Relaxed structures: Pd on InAlAs2(110)

The contact is strained to fit the semiconductor's face, in one or more orientations, and the learned potential PET-MAD chose the terminations. DFT then relaxed each cell, with the semiconductor's middle held.

A periodic cell with two interfaces (Al24As39In18Pd65), relaxed in r2SCAN:
146
Lattice="4.1556 5.9013 0 -8.3112 5.9013 0 1.6821 -5.2679 38.642" pbc="T T T"
Al 0 0 1.039
Al -4.156 5.901 1.039
Al 0 5.901 1.039
As -6.233 7.249 1.039
As -2.078 7.249 1.039
As 2.078 7.249 1.039
In -2.078 2.951 3.117
In 2.078 2.951 3.117
As -4.156 4.554 3.117
As 0 4.554 3.117
In -2.078 8.852 3.117
As -4.156 10.455 3.117
Al 0 0 5.194
As -2.078 1.348 5.194
Al -4.156 5.901 5.194
Al 0 5.901 5.194
As -6.233 7.249 5.194
As -2.078 7.249 5.194
In -2.044 3.067 7.183
As -4.201 4.515 7.206
As 4.164 4.488 7.185
In 2.039 2.905 7.31
As 0.051 4.626 7.334
In -2.064 8.746 7.388
Al -0.226 0.122 9.078
Al -4.129 5.781 9.296
As -2.053 1.699 9.429
Al 0.211 6.015 9.423
As 2.256 1.437 9.548
As -2.056 7.125 9.517
Al 3.496 3.331 10.803
Pd -7.085 5.253 10.771
Pd 2.299 5.472 11.034
As -4.636 4.256 11.233
Pd -2.507 8.546 11.48
As 0.22 4.167 11.651
Pd -1.626 2.477 11.777
Pd -0.639 6.432 11.909
In -4.29 6.798 12.474
In 0.024 0.619 12.781
Pd 3.695 3.752 13.304
Al -2.959 1.092 13.436
Pd -3.632 3.421 13.423
Pd -6.107 4.748 13.38
As 1.195 3.797 13.976
In -1.544 5.066 14.184
Pd -1.895 7.751 14.188
Pd 1.958 1.54 14.388
Pd -0.922 2.476 14.678
Pd -3.99 5.886 14.942
Pd -1.732 -0.289 15.085
Al 0.861 -0.548 15.342
As -4.107 8.28 15.373
As -5.008 3.659 15.51
Pd -3.393 1.876 15.893
Pd 0.954 3.506 16.658
Pd -0.885 5.596 16.849
Pd -0.042 0.913 17.046
Pd 2.809 1.262 17.081
Pd 3.68 3.967 17.073
Pd -2.513 7.724 17.103
Pd -3.414 4.662 17.208
Al -1.503 3.064 17.27
Pd -6.191 4.567 17.312
As -2.6 0.067 17.451
Pd 1.313 1.934 19.233
Pd -4.02 0.885 19.285
Pd -1.378 1.405 19.328
Pd 4.059 2.415 19.334
Pd -0.546 4.082 19.273
Pd 2.122 4.55 19.27
Pd 0.597 -0.733 19.386
Pd -5.042 5.704 19.429
Pd -2.431 6.149 19.389
Pd -5.785 2.977 19.47
Pd -3.175 3.483 19.5
Pd -0.2 2.506 21.533
Pd 2.535 3.037 21.475
Pd -0.9 -0.154 21.587
Pd 1.717 0.428 21.617
Pd 0.61 5.211 21.582
Pd 0.973 -2.291 21.662
Pd -4.701 4.236 21.697
Pd -3.902 6.833 21.676
Pd -1.282 7.284 21.701
Pd -2.821 1.996 21.762
Pd -2.019 4.631 21.761
As 1.105 3.331 23.372
Al -2.363 0.379 23.534
As -4.591 2.761 23.537
Pd -0.694 -1.622 23.919
Pd 2.891 1.58 23.899
Pd 2.017 -1.07 23.95
Pd 0.1 1.105 24.018
Pd -2.756 7.976 24.021
Pd -0.481 5.03 24.093
Pd -3.449 5.357 24.105
Pd -2.264 2.904 24.432
Pd -4.78 1.339 25.717
Al 3.189 0.03 25.815
Al 1.698 -2.423 25.99
Pd -1.979 0.695 25.967
Al -0.213 2.388 26.137
Al -1.957 5.056 26.139
As -1.148 -1.557 26.276
Pd 2.221 2.16 26.603
Pd 0.766 -0.15 26.67
Pd -4.136 3.801 26.714
Pd 0.517 4.586 26.89
Pd -3.276 7.263 26.929
As -3.4 1.468 27.773
Pd -1.722 3.269 28.011
Pd 3.035 -0.187 28.361
Pd -1.294 6.117 28.488
Pd -1.713 -0.01 28.769
Pd 0.537 1.717 28.761
In 3.48 2.453 28.915
In -5.774 2.978 28.926
As 0.782 -0.78 29.41
As -3.19 4.889 29.449
In 0.392 4.237 29.624
Pd -1.321 -1.656 30.854
Al -2.476 0.627 31.204
As -0.451 2.087 31.247
As -4.643 1.988 31.265
Al -2.488 6.438 31.332
Al 1.51 0.59 31.393
As 3.664 1.801 31.509
In -0.396 -2.317 33.447
As -2.473 -0.714 33.447
As 1.682 -0.714 33.447
In -4.551 3.584 33.447
In -0.396 3.584 33.447
As -2.473 5.187 33.447
Al -2.473 0.633 35.525
Al 1.682 0.633 35.525
As -4.551 1.981 35.525
As -0.396 1.981 35.525
As 3.76 1.981 35.525
Al -2.474 6.535 35.525
In -0.396 -2.317 37.603
As -2.473 -0.714 37.603
As 1.682 -0.714 37.603
In -4.551 3.584 37.603
In -0.396 3.584 37.603
As -2.473 5.187 37.603

A periodic cell with two interfaces (Al29As52In24Pd86), relaxed in r2SCAN:
191
Lattice="-8.3112 0 0 -4.1556 -11.8026 0 -4.8066 -2.2751 38.1212" pbc="T T T"
Al -12.467 -11.803 1.039
Al -8.311 -11.803 1.039
As -10.389 -10.455 1.039
As -6.233 -10.455 1.039
Al -8.311 -5.901 1.039
Al -4.156 -5.901 1.039
As -6.233 -4.554 1.039
As -2.078 -4.554 1.039
In -10.389 -8.852 3.117
In -6.233 -8.852 3.117
As -8.311 -7.249 3.117
As -4.156 -7.249 3.117
In -6.233 -2.951 3.117
In -2.078 -2.951 3.117
As -8.311 -1.348 3.117
As -4.156 -1.348 3.117
Al -12.467 -11.803 5.194
Al -8.311 -11.803 5.194
As -10.389 -10.455 5.194
As -6.233 -10.455 5.194
Al -8.311 -5.901 5.194
Al -4.156 -5.901 5.194
As -10.389 -4.554 5.194
As -6.233 -4.554 5.194
As -4.05 -7.422 7.115
As -8.484 -1.421 7.102
As -8.2 -7.284 7.245
In -6.202 -8.971 7.281
In -6.333 -2.949 7.331
As -4.243 -1.349 7.3
In -10.256 -8.976 7.396
In -2.223 -3.071 7.44
Al -12.959 -12.003 9.207
As -3.544 -6.469 9.339
As -10.79 -10.766 9.41
Al -8.54 -11.877 9.459
As -6.527 -10.389 9.466
Al -7.349 -6.706 9.5
Pd -2.598 -4.149 9.877
In -6.814 -3.607 10.051
Pd -10.423 -8.444 10.332
As -9.513 -6.121 10.501
As -9.207 -2.351 10.457
Pd -5.431 -5.836 10.731
Pd -7 -8.518 11.163
As -3.723 -2.868 11.784
Pd -9.054 -12.452 11.916
As -8.951 -9.886 11.943
In -4.351 -8.097 11.924
Pd -11.369 -10.537 12.026
As -5.479 -11.232 12.282
In -7.279 -5.807 12.499
Pd -10.04 -4.879 12.591
Pd -6.046 -3.232 12.649
Pd -9.408 -7.606 12.827
Pd -9.728 -1.981 12.897
As -7.24 -1.029 13.066
Pd -7.329 -10.152 13.771
Pd -4.977 -6.448 14.107
Pd -3.668 -3.738 14.195
Pd -11.54 -8.785 14.369
In -3.477 -0.952 14.511
Pd -10.02 -11.36 14.568
Pd -13.213 -11.491 14.717
Al -10.845 -6.237 14.678
Al -9.542 -3.783 14.79
Pd -8.257 -5.95 14.851
Al -6.045 -4.367 14.926
Al -9.047 -8.689 14.992
As -5.693 -8.729 14.973
Pd -7.601 -2.394 15.026
Pd -5.177 -2.212 16.336
Pd -10.777 -2.381 16.603
Pd -7.402 -9.874 16.652
Pd -6.051 -7.123 16.737
Pd -4.423 -4.848 16.705
Pd -11.51 -7.3 16.807
Pd -11.562 -12.15 16.901
Pd -12.915 -9.654 16.872
Pd -10.209 -9.722 16.858
Pd -10.027 -5 16.862
Pd -8.744 -7.377 17.024
Pd -7.271 -4.585 16.999
Al -14.094 -11.835 17.194
As -9.012 -11.817 17.328
As -8.47 -2.544 17.477
Pd -7.35 -12.751 18.972
Pd -4.563 -3.31 19.034
Pd -12.881 -8.009 19.149
Pd -7.267 -7.986 19.137
Pd -5.903 -5.636 19.135
Pd -11.521 -10.365 19.188
Pd -8.721 -10.31 19.188
Pd -5.967 -10.337 19.171
Pd -10.14 -8 19.206
Pd -11.499 -5.67 19.159
Pd -10.124 -3.333 19.22
Pd -10.137 -12.76 19.266
Pd -12.905 -12.721 19.312
Pd -8.704 -5.664 19.251
Pd -7.319 -3.297 19.447
Pd -7.296 -11.191 21.411
Pd -8.618 -8.732 21.383
Pd -12.826 -11.127 21.477
Pd -10.101 -11.109 21.497
Pd -11.47 -8.763 21.469
Pd -5.918 -8.81 21.52
Pd -7.261 -6.359 21.453
Pd -4.568 -6.444 21.47
Pd -11.517 -4.047 21.514
Pd -4.552 -1.742 21.455
Pd -10.128 -6.387 21.559
Pd -5.941 -4.027 21.567
Pd -10.089 -1.732 21.555
Pd -8.75 -4.035 21.701
Pd -7.338 -1.691 21.745
As -8.801 -11.952 23.34
As -8.644 -7.104 23.305
Al -4.689 -4.935 23.426
Al -13.827 -12.051 23.484
Pd -9.777 -9.392 23.688
Pd -12.77 -9.685 23.75
Pd -7.142 -10.129 23.933
Pd -6.18 -7.456 23.903
Pd -11.68 -7.209 23.865
Pd -7.39 -4.976 23.974
Pd -10.373 -4.816 23.954
Pd -5.824 -2.565 23.996
Pd -11.389 -2.106 23.972
Pd -11.276 -11.917 24.141
Pd -8.691 -2.56 24.169
Al -11.152 -9.39 25.584
Pd -9.555 -7.361 25.655
Pd -4.308 -4.16 25.697
As -12.939 -6.599 25.839
Pd -9.199 -11.114 25.921
Pd -14.607 -11.882 25.989
Al -9.034 -4.662 25.95
As -12.254 -13.068 26.115
Al -7.802 -9.082 26.099
Pd -13.687 -9.068 26.238
As -4.246 -1.717 26.174
Pd -6.968 -3.518 26.442
Pd -6.999 -6.512 26.477
Pd -11.686 -10.92 27.349
Pd -11.077 -5.705 27.261
Pd -9.39 -9.161 28.141
As -8.898 -6.677 28.064
In -10.458 -1.761 28.124
As -14.006 -10.638 28.197
In -11.97 -8.234 28.312
Pd -4.644 -3.041 28.381
In -9.563 -11.924 28.639
Pd -9.176 -4.079 28.568
Pd -7.622 -1.782 28.584
Pd -6.394 -8.334 28.848
In -6.548 -4.824 28.833
As -11.346 -4.722 29.506
Pd -7.594 -10.617 29.848
Al -8.844 -8.398 30.573
Al -8.939 -2.465 30.696
As -6.932 -6.685 30.765
Al -4.747 -2.409 30.807
As -10.972 -12.876 30.916
As -15.191 -12.802 30.875
Al -13.223 -8.068 30.949
As -11.021 -6.888 30.914
In -15.196 -11.127 32.927
In -11.04 -11.127 32.927
As -13.118 -9.524 32.927
As -8.962 -9.524 32.927
In -11.04 -5.226 32.927
In -6.884 -5.226 32.927
As -8.962 -3.623 32.927
As -4.807 -3.623 32.927
As -15.196 -12.73 35.005
As -11.04 -12.73 35.005
Al -13.118 -8.176 35.005
Al -8.962 -8.176 35.005
As -11.04 -6.829 35.005
As -6.884 -6.829 35.005
Al -8.962 -2.275 35.005
Al -4.807 -2.275 35.005
In -15.196 -11.127 37.082
In -11.04 -11.127 37.082
As -13.118 -9.524 37.082
As -8.962 -9.524 37.082
In -11.04 -5.226 37.082
In -6.884 -5.226 37.082
As -13.118 -3.623 37.082
As -8.962 -3.623 37.082

A periodic cell with two interfaces (Al22As39In18Pd68), relaxed in r2SCAN:
147
Lattice="4.1556 5.9013 0 -8.3112 5.9013 0 -2.0866 0.2865 39.4747" pbc="T T T"
Al -8.311 5.901 1.039
Al -4.156 5.901 1.039
Al 0 5.901 1.039
As -6.233 7.249 1.039
As -2.078 7.249 1.039
As 2.078 7.249 1.039
In -2.078 2.951 3.117
As -4.156 4.554 3.117
As 0 4.554 3.117
In -6.233 8.852 3.117
In -2.078 8.852 3.117
As -4.156 10.455 3.117
As -2.078 1.348 5.194
Al -8.311 5.901 5.194
Al -4.156 5.901 5.194
Al 0 5.901 5.194
As -6.233 7.249 5.194
As -2.078 7.249 5.194
As -4.162 4.532 7.208
As -4.132 10.4 7.209
In -2.09 2.937 7.31
As -0.02 4.553 7.27
In -2.058 8.8 7.32
In -6.246 8.859 7.324
Al -8.274 5.902 9.204
Al -4.184 5.887 9.258
Al -0.038 5.909 9.346
As -2.072 1.269 9.368
As -6.228 7.265 9.435
As -2.172 7.307 9.542
Pd -1.789 4.852 10.731
As -4.224 3.989 10.816
As -3.971 10.661 11.374
In -1.738 2.292 11.8
As -6.375 7.691 12.04
In -2.456 8.354 12.056
In 0.244 4.949 12.352
Pd -5.845 5.157 12.418
Al -3.161 5.078 12.965
Pd -5.607 9.9 12.969
Pd -4.176 2.806 13.105
Pd -8.263 6.52 13.093
Pd -4.375 7.215 13.437
Pd 1.575 6.59 14.032
Pd -1.374 6.331 14.198
Pd -1.455 3.436 14.333
Pd -6.943 8.55 14.927
Pd -2.509 8.815 14.925
Pd -6.546 5.653 15.15
Al -4.699 10.206 15.305
Al 0.377 4.92 15.376
Al 0.023 8.154 15.441
As -0.652 1.323 15.519
Pd -3.582 4.886 15.491
As -4.705 7.294 15.784
Pd -2.27 2.432 17.124
Pd 2.319 5.539 17.063
Pd -0.281 6.466 17.273
Pd -2.875 7.345 17.334
Pd -4.969 3.282 17.409
Pd 0.092 3.76 17.448
Pd -3.329 10.159 17.392
Pd -7.776 6.997 17.524
Pd -5.595 8.737 17.451
Pd -5.268 5.904 17.628
As -2.409 4.89 17.837
Pd -3.243 3.349 19.605
Pd 1.342 6.604 19.562
Pd -0.59 2.272 19.732
Pd -0.887 4.985 19.704
Pd -8.533 5.503 19.673
Pd -3.585 6.062 19.741
Pd -1.345 7.675 19.651
Pd -3.987 8.735 19.709
Pd -6.622 9.846 19.695
Pd -5.934 4.453 19.787
Pd -6.256 7.167 19.8
Pd -2.178 2.164 21.921
Pd -4.774 3.275 21.927
Pd -2.489 4.845 21.939
Pd 2.394 5.42 21.927
Pd -0.246 6.487 21.914
Pd 0.111 3.765 21.989
Pd -5.171 5.965 22.027
Pd -7.766 7.005 22.008
Pd -2.886 7.561 21.951
Pd -5.536 8.659 21.988
Pd -3.269 10.258 22.051
Pd -1.044 0.963 24.187
Pd -3.803 2.106 24.216
Pd -4.04 4.762 24.171
Pd 0.751 5.348 24.201
Pd -1.81 6.317 24.211
Pd -4.384 7.455 24.249
Pd -4.852 10.113 24.24
Pd -1.515 3.585 24.255
Pd -7.128 8.556 24.274
Pd -2.166 9.013 24.286
Pd -6.613 5.82 24.504
Al -2.558 1.234 26.055
Al -0.865 4.854 26.14
As -8.406 5.606 26.139
As -5.802 7.924 26.15
Al -5.078 3.976 26.203
Pd -3.435 6.063 26.489
Pd -6.566 10.515 26.599
Pd -0.255 2.308 26.685
Pd -0.849 7.333 26.698
Pd -3.681 9.067 26.656
Pd -2.838 3.43 27.217
Pd -6.125 5.884 27.471
Pd 1.516 6.826 28.491
Pd -6.244 8.648 28.55
Pd -0.302 4.614 28.572
As -2.394 6.646 28.557
Pd -1.691 9.131 28.584
Pd -4.454 11.125 28.658
In -0.37 2.015 29.452
In -3.663 2.984 29.907
As -6.398 5.249 29.87
In -4.005 8.768 29.936
As -6.518 10.715 29.994
As -1.984 4.974 30.321
As -8.397 7.527 32.125
Al 2.053 6.101 32.198
Al -6.306 6.206 32.191
As -4.176 7.517 32.225
As 0.067 7.584 32.192
Al -2.022 6.31 32.335
In -4.164 3.237 34.28
In -0.009 3.237 34.28
As -6.242 4.84 34.28
As -2.087 4.84 34.28
In -4.164 9.138 34.28
As -6.242 10.741 34.28
Al -6.242 6.188 36.358
Al -2.087 6.188 36.358
Al 2.069 6.188 36.358
As -8.32 7.535 36.358
As -4.164 7.535 36.358
As -0.009 7.535 36.358
In -4.164 3.237 38.436
In -0.009 3.237 38.436
As -6.242 4.84 38.436
As -2.087 4.84 38.436
In -4.164 9.138 38.436
As -6.242 10.741 38.436

A periodic cell with two interfaces (Al29As50In24Pd80), relaxed in r2SCAN:
183
Lattice="8.3112 0 0 0 11.8026 0 2.4158 -4.0596 36.986" pbc="T T T"
Al 4.156 0 1.039
Al 8.311 0 1.039
As 2.078 1.348 1.039
As 6.233 1.348 1.039
Al 4.156 5.901 1.039
Al 8.311 5.901 1.039
As 2.078 7.249 1.039
As 6.233 7.249 1.039
In 2.078 2.951 3.117
In 6.233 2.951 3.117
As 4.156 4.554 3.117
As 8.311 4.554 3.117
In 2.078 8.852 3.117
In 6.233 8.852 3.117
As 4.156 10.455 3.117
As 8.311 10.455 3.117
Al 4.156 0 5.194
Al 8.311 0 5.194
As 2.078 1.348 5.194
As 6.233 1.348 5.194
Al 4.156 5.901 5.194
Al 8.311 5.901 5.194
As 2.078 7.249 5.194
As 6.233 7.249 5.194
In 2.075 3.012 7.236
As 8.303 10.414 7.168
In 6.227 2.921 7.302
As 4.191 4.562 7.289
As 8.298 4.57 7.293
In 2.109 8.861 7.256
In 6.19 8.878 7.293
As 4.123 10.528 7.337
Al 8.175 -0.021 9.188
As 6.066 1.232 9.341
As 1.892 1.404 9.301
Al 4.302 5.998 9.305
Al 8.414 5.9 9.393
As 6.388 7.316 9.42
As 2.283 7.354 9.454
Al 3.924 -0.078 9.628
As 8.686 10.048 10.812
Pd 1.763 5.383 11.134
In 3.187 9.354 11.111
As 1.597 2.981 11.19
As 4.654 4.923 11.528
In 6.217 2.62 11.552
Pd 7.144 8.263 11.56
Pd 7.217 5.363 11.821
As 3.463 0.425 12.358
In 6.713 -0.96 12.516
Pd 3.638 2.96 12.569
Pd 1.337 -0.86 12.924
As 9.058 6.888 12.945
Pd 8.337 2.926 13.012
Pd 3.225 7.251 13.208
As 5.62 7.725 13.409
Pd 4.264 10.007 13.582
Pd 5.492 1.108 13.716
Pd 5.148 5.229 13.934
Pd 2.021 4.656 14.091
Pd 7.947 8.933 14.085
Pd 2.093 1.515 14.271
Al 7.961 0.857 14.446
Al 7.724 5.122 14.392
Al 2.089 9.055 14.454
Pd 6.838 3.02 15.347
Pd 6.52 -0.963 15.387
In 4.102 3.043 15.428
Pd 1.178 6.923 15.462
Pd 6.543 7.03 15.547
Pd 1.076 -0.853 15.641
Al 3.854 6.849 15.819
As 9.351 3.067 16.029
As 3.985 -0.889 16.063
Pd 5.299 4.988 16.846
Pd 5.325 1.076 16.852
Pd 2.54 4.929 16.887
Pd 8.046 5.006 16.921
Pd 2.537 8.901 16.893
Pd 5.25 8.923 16.939
Pd 8.056 8.905 16.903
Pd 2.582 1.058 16.968
Pd 8.058 1.099 16.97
Pd 6.718 -0.91 18.261
Pd 3.949 3.035 18.336
Pd 6.678 3.041 18.309
Pd 3.904 6.916 18.318
Pd 9.466 6.945 18.312
Pd 6.693 6.956 18.312
Pd 9.459 -0.909 18.361
Pd 3.933 -0.904 18.465
Pd 9.476 3.008 18.455
Pd 5.322 1.103 19.722
Pd 2.54 4.979 19.747
Pd 5.341 4.993 19.703
Pd 2.545 8.895 19.741
Pd 5.298 8.886 19.717
Pd 8.098 8.916 19.683
Pd 2.572 1.084 19.817
Pd 8.094 1.052 19.768
Pd 8.098 4.995 19.766
Pd 6.664 -0.914 20.976
Pd 9.518 -0.896 21.109
Pd 6.721 3.019 21.121
Pd 3.938 6.923 21.115
Pd 6.747 6.976 21.1
Pd 9.476 6.973 21.142
Pd 3.928 -0.899 21.172
Pd 9.465 2.991 21.211
Pd 3.959 3.066 21.171
Pd 5.396 5.098 22.547
Pd 5.337 8.843 22.502
Pd 2.586 8.892 22.537
Pd 8.128 9.027 22.532
Pd 8.072 0.913 22.643
Pd 5.316 1.11 22.624
Pd 2.558 4.949 22.566
Pd 8.093 5.018 22.555
Pd 2.545 1.1 22.69
As 6.603 -0.944 23.371
Al 9.7 -0.966 23.585
Al 6.658 3.042 23.583
Al 3.914 6.79 23.643
Pd 4.088 -1.002 23.976
Pd 9.259 2.985 23.971
Pd 4.131 3.262 23.991
Pd 9.633 6.921 23.961
Pd 6.804 7.054 23.967
Al 3.709 1.141 24.898
Al 8.118 5.242 25.065
Pd 8.556 -2.712 25.232
Pd 3.153 8.635 25.267
Pd 8.128 0.816 25.487
Pd 2.421 4.804 25.477
Pd 5.273 5.339 25.628
As 5.529 8.297 25.58
Pd 6.255 -1.151 25.874
Pd 2.106 -0.653 25.973
Pd 6.968 3.231 26.069
As 9.444 2.79 26.359
Pd 4.425 2.625 26.733
In 9.899 7.191 26.785
Pd 7.199 7.197 26.988
As 6.241 0.932 27.298
In 4.155 -1.456 27.453
In 8.381 -1.376 27.524
As 2.646 1.11 27.541
Pd 8.782 4.808 27.668
Pd 4.244 7.311 27.7
In 3.29 4.873 28.012
As 6.272 5.228 27.998
Al 6.669 7.581 29.528
As 8.743 -2.768 29.722
As 4.642 -2.708 29.715
Al 6.539 1.816 29.653
As 8.568 3.264 29.668
Al 2.604 7.676 29.675
As 4.39 3.147 29.759
Al 2.285 1.919 29.866
In 4.494 -1.109 31.792
In 8.649 -1.109 31.792
As 2.416 0.494 31.792
As 6.571 0.494 31.792
In 4.494 4.792 31.792
In 8.649 4.792 31.792
As 2.416 6.395 31.792
As 6.571 6.395 31.792
As 4.494 -2.712 33.869
As 8.649 -2.712 33.869
Al 2.416 1.842 33.869
Al 6.571 1.842 33.869
As 4.494 3.189 33.869
As 8.649 3.189 33.869
Al 2.416 7.743 33.869
Al 6.571 7.743 33.869
In 4.494 -1.109 35.947
In 8.649 -1.109 35.947
As 2.416 0.494 35.947
As 6.571 0.494 35.947
In 4.494 4.792 35.947
In 8.649 4.792 35.947
As 2.416 6.395 35.947
As 6.571 6.395 35.947
